Relaxed structures from a DFT study of CH2C adsorbed on Ni/Si-terminated NiSi(111) precovered with 13.0 Si per nm²

They can include metastable forms and reference structures, such as a clean host or a free molecule. Learned potentials proposed many of the starting structures, and made any amorphous part.

A slab (C2H2Ni42Si63), relaxed in rev-vdW-DF2 with the first 51 atoms held:
109
Lattice="12.2077 0 0 -3.6401 9.4845 0 0 0 25" pbc="T T F"
Si 10.925 0.632 6
Si 5.643 3.794 6
Si 0.36 6.955 6
Ni 10.224 2.833 6.214
Ni 4.942 5.995 6.214
Ni -0.341 9.156 6.214
Si 5.426 0.475 6.349
Si 0.144 3.637 6.349
Si 7.069 6.798 6.349
Si 1.746 1.488 6.425
Si 8.671 4.65 6.425
Si 3.389 7.811 6.425
Ni 3.874 2.291 6.56
Ni -1.409 5.453 6.56
Ni 5.516 8.614 6.56
Si 8.455 1.331 6.774
Si 3.172 4.492 6.774
Si -2.11 7.654 6.774
Ni 6.365 2.25 7.511
Ni 1.083 5.412 7.511
Ni 8.008 8.573 7.511
Ni -0.119 1.743 7.78
Ni 6.806 4.905 7.78
Ni 1.523 8.066 7.78
Si 9.998 2.662 8.517
Si 4.716 5.824 8.517
Si -0.567 8.985 8.517
Ni 2.372 1.702 8.731
Ni 9.297 4.863 8.731
Ni 4.015 8.025 8.731
Si 6.102 0.357 8.942
Si 4.499 2.505 8.866
Si 0.82 3.518 8.942
Si -0.783 5.667 8.866
Si 7.745 6.68 8.942
Si 6.142 8.828 8.866
Ni 8.229 1.16 9.077
Ni 2.947 4.321 9.077
Ni -2.336 7.483 9.077
Si 0.603 0.2 9.291
Si 7.528 3.361 9.291
Si 2.246 6.522 9.291
Ni 10.721 1.119 10.028
Ni 5.438 4.28 10.028
Ni 0.156 7.441 10.028
Ni 4.236 0.612 10.296
Ni -1.046 3.773 10.296
Ni 5.879 6.934 10.296
Si 2.147 1.531 11.033
Si 9.072 4.692 11.033
Si 3.789 7.854 11.033
Ni 6.686 0.58 11.262
Ni 1.412 3.736 11.274
Ni 8.327 6.895 11.285
Si -1.73 7.656 11.345
Si 8.838 1.338 11.354
Si 3.547 4.514 11.35
Si 5.157 2.388 11.477
Si -0.086 5.545 11.488
Si 6.828 8.711 11.484
Ni 7.288 3.16 11.628
Ni 2.022 6.34 11.648
Ni 0.38 0.008 11.656
Si -0.297 2.225 11.779
Si 6.618 5.382 11.792
Si 1.344 8.552 11.768
Ni 9.789 3.11 12.522
Ni 4.509 6.276 12.514
Ni -0.773 9.424 12.499
Ni 3.276 2.621 12.788
Ni -1.973 5.758 12.771
Ni 4.947 8.925 12.776
Si 6.568 0.25 13.652
Si 1.258 3.405 13.713
Si 8.225 6.519 13.686
Si 9.537 1.153 13.865
Ni 5.744 2.496 13.92
Si 7.975 3.38 13.902
Si 4.187 4.359 13.879
Ni 0.529 5.679 13.945
Si -1.072 7.503 13.871
Si 1.156 0.243 14.035
Ni -0.522 1.881 14.027
Si 2.803 6.614 14.035
Ni 1.095 8.259 14.01
Ni 7.46 8.777 13.971
Ni 6.375 5.052 14.055
Si 3.871 1.021 14.297
Si -1.317 4.158 14.285
Si 5.55 7.327 14.306
Si 6.425 1.502 15.906
Si 2.313 8.643 15.935
Si 8.769 1.824 16.024
Si 7.652 5.337 15.98
Si 8.089 7.689 15.958
Si 10.812 0.495 16.076
Si 5.646 3.868 16.083
Si 1.118 4.844 16.058
Si 3.483 4.982 16.075
Si 0.402 7.141 16.06
Si -1.783 8.11 16.108
Si 2.405 0.898 16.184
Si 0.376 2.082 16.199
Si 9.634 4.014 16.292
Si 4.188 7.237 16.266
C 0.089 3.689 17.018
C -1.18 4.09 17.689
H -1.145 5.112 18.099
H 10.714 3.4 18.489

A slab (C2H2Ni42Si63), relaxed in rev-vdW-DF2 with the first 51 atoms held:
109
Lattice="12.2077 0 0 -3.6401 9.4845 0 0 0 25" pbc="T T F"
Si 10.925 0.632 6
Si 5.643 3.794 6
Si 0.36 6.955 6
Ni 10.224 2.833 6.214
Ni 4.942 5.995 6.214
Ni -0.341 9.156 6.214
Si 5.426 0.475 6.349
Si 0.144 3.637 6.349
Si 7.069 6.798 6.349
Si 1.746 1.488 6.425
Si 8.671 4.65 6.425
Si 3.389 7.811 6.425
Ni 3.874 2.291 6.56
Ni -1.409 5.453 6.56
Ni 5.516 8.614 6.56
Si 8.455 1.331 6.774
Si 3.172 4.492 6.774
Si -2.11 7.654 6.774
Ni 6.365 2.25 7.511
Ni 1.083 5.412 7.511
Ni 8.008 8.573 7.511
Ni -0.119 1.743 7.78
Ni 6.806 4.905 7.78
Ni 1.523 8.066 7.78
Si 9.998 2.662 8.517
Si 4.716 5.824 8.517
Si -0.567 8.985 8.517
Ni 2.372 1.702 8.731
Ni 9.297 4.863 8.731
Ni 4.015 8.025 8.731
Si 6.102 0.357 8.942
Si 4.499 2.505 8.866
Si 0.82 3.518 8.942
Si -0.783 5.667 8.866
Si 7.745 6.68 8.942
Si 6.142 8.828 8.866
Ni 8.229 1.16 9.077
Ni 2.947 4.321 9.077
Ni -2.336 7.483 9.077
Si 0.603 0.2 9.291
Si 7.528 3.361 9.291
Si 2.246 6.522 9.291
Ni 10.721 1.119 10.028
Ni 5.438 4.28 10.028
Ni 0.156 7.441 10.028
Ni 4.236 0.612 10.296
Ni -1.046 3.773 10.296
Ni 5.879 6.934 10.296
Si 2.147 1.531 11.033
Si 9.072 4.692 11.033
Si 3.789 7.854 11.033
Ni 6.695 0.578 11.27
Si 8.839 1.335 11.346
Ni 1.407 3.744 11.271
Si 3.555 4.501 11.345
Ni 8.324 6.898 11.319
Si -1.737 7.658 11.35
Si 5.192 2.387 11.479
Si -0.107 5.55 11.491
Si 6.825 8.706 11.477
Ni 0.377 0.005 11.649
Ni 7.31 3.164 11.646
Ni 2.02 6.336 11.664
Si -0.295 2.225 11.757
Si 6.629 5.38 11.794
Si 1.346 8.55 11.752
Ni 9.798 3.1 12.505
Ni 4.507 6.256 12.513
Ni -0.765 9.436 12.5
Ni 3.312 2.597 12.761
Ni -1.989 5.761 12.804
Ni 4.941 8.91 12.773
Si 6.563 0.207 13.655
Si 1.298 3.398 13.658
Si 8.229 6.519 13.803
Si 9.506 1.162 13.857
Si 4.229 4.316 13.868
Si -1.073 7.509 13.854
Ni 7.418 8.804 13.907
Si 1.149 0.256 13.983
Ni -0.529 1.898 13.991
Ni 5.814 2.465 13.95
Si 8.089 3.367 14.041
Ni 0.513 5.654 13.962
Si 2.772 6.594 14.019
Ni 1.082 8.224 13.98
Ni 6.395 5.046 14.051
Si 3.895 1.009 14.305
Si -1.379 4.155 14.309
Si 5.572 7.308 14.29
Si 6.453 1.392 15.931
Si 0.737 2.238 15.895
Si 1.123 4.592 15.937
Si 8.154 7.978 15.924
Si 2.209 8.568 15.947
Si 10.983 0.772 16.03
Si 0.327 7 16.05
Si -1.74 8.27 16.038
Si 8.8 1.756 16.083
Si 5.582 3.672 16.072
Si 3.48 4.871 16.07
Si 7.441 5.164 16.092
Si 4.073 7.147 16.133
Si 9.455 3.996 16.272
Si 2.706 0.986 16.4
C 7.267 6.767 17.03
C 6.655 6.992 18.208
H 6.601 7.991 18.654
H 6.197 6.182 18.788
